Relaxed surfaces of Sc5N4 (R-3m)

Miller indices refer to the conventional cell with roughly a = 3.2 Å, c = 39.4 Å. A slab's termination, or an adsorbate's site, needn't be the most stable one. Unless it was free, the lattice is the bulk crystal's, which may come from another functional.

A (0001) slab with Sc beyond the crystal's formula (4 N and 6 Sc atoms), relaxed in r2SCAN:
10
Lattice="3.2027 0 0 -1.6014 2.7736 0 0 0 27.9909" pbc="T T F"
Sc 0 0 7.525
N 0 1.849 8.705
Sc 1.601 0.925 10.014
N 0 0 11.388
Sc 0 1.849 12.509
Sc 0 0 15.482
N 0 1.849 16.603
Sc 1.601 0.925 17.977
N 0 0 19.286
Sc 0 1.849 20.466

A (0001) slab with N2Sc3 beyond the crystal's formula (6 N and 8 Sc atoms), relaxed in r2SCAN:
14
Lattice="3.2027 0 0 -1.6014 2.7736 0 0 0 33.036" pbc="T T F"
Sc 0 0 7.473
N 0 1.849 8.614
Sc 1.601 0.925 9.995
N 0 0 11.274
Sc 0 1.849 12.496
N 1.601 0.925 13.925
Sc 0 0 15.025
Sc 1.601 0.925 18.011
N 0 0 19.111
Sc 0 1.849 20.54
N 1.601 0.925 21.762
Sc 0 0 23.041
N 0 1.849 24.422
Sc 1.601 0.925 25.563
